Relaxed surfaces of Ti5Co6Al (Immm)

Miller indices refer to the conventional cell with roughly a = 4.2 Å, b = 5.9 Å, c = 12.6 Å. A slab's termination, or an adsorbate's site, needn't be the most stable one. Unless it was free, the lattice is the bulk crystal's, which may come from another functional.

A (001) slab (2 Al, 12 Co and 10 Ti atoms, net moment 4.2 μB), relaxed in RPBE with the first 12 atoms held:
24
Lattice="4.2317 0 0 0 5.9881 0 0 0 25.354" pbc="T T F"
Ti 2.116 2.994 6.048
Al 2.116 0 6.114
Co 0 1.509 6.323
Co 0 4.479 6.323
Ti 0 0 8.146
Ti 0 2.994 8.186
Co 2.116 1.55 8.259
Co 2.116 4.438 8.259
Ti 2.116 0 10.318
Co 0 1.482 10.316
Co 0 4.506 10.316
Ti 2.116 2.994 10.399
Co 2.116 1.449 12.421
Co 2.116 4.539 12.421
Ti 0 0 12.453
Al 0 2.994 12.455
Ti 2.116 2.994 14.52
Ti 2.116 0 14.603
Co 0 1.487 14.604
Co 0 4.501 14.604
Co 2.116 1.515 16.439
Co 2.116 4.474 16.439
Ti 0 2.994 16.743
Ti 0 0 16.756

A (001) slab with O added as an adsorbate (4 Al, 24 Co, 1 O and 20 Ti atoms, net moment 8 μB), relaxed in RPBE with the first 24 atoms held:
49
Lattice="4.2317 5.9881 0 -4.2317 5.9881 0 0 0 25.354" pbc="T T F"
Ti -2.116 2.994 6.048
Ti 2.116 2.994 6.048
Al -2.116 5.988 6.114
Al 2.116 5.988 6.114
Co 0 1.509 6.323
Co 0 4.479 6.323
Co 0 7.497 6.323
Co 0 10.467 6.323
Ti 0 0 8.146
Ti 0 5.988 8.146
Ti 0 2.994 8.186
Ti 0 8.982 8.186
Co -2.116 4.438 8.259
Co 2.116 4.438 8.259
Co -2.116 7.538 8.259
Co 2.116 7.538 8.259
Co 0 1.482 10.316
Co 0 4.506 10.316
Ti -2.116 5.988 10.318
Ti 2.116 5.988 10.318
Co 0 7.471 10.316
Co 0 10.494 10.316
Ti -2.116 2.994 10.399
Ti 2.116 2.994 10.399
Co -2.115 4.544 12.42
Co 2.118 4.532 12.424
Co -2.119 7.437 12.427
Co 2.114 7.436 12.418
Al 0.002 2.994 12.451
Ti -4.231 5.987 12.454
Ti -0.001 5.988 12.458
Al -0.002 8.979 12.461
Ti -2.105 3 14.514
Ti 2.108 2.998 14.535
Co 0.003 1.485 14.582
Co 0.003 4.509 14.575
Ti -2.124 5.984 14.616
Ti 2.129 5.983 14.598
Co -0.026 7.477 14.599
Co 0.005 10.486 14.578
Co -2.118 4.447 16.42
Co 2.116 4.501 16.425
Co 2.05 7.508 16.392
Co -1.93 7.501 16.507
Ti 0.028 5.971 16.733
Ti 0.027 9.001 16.724
Ti 0.023 0.039 16.818
Ti 0.028 2.96 16.807
O 0.797 1.504 17.772
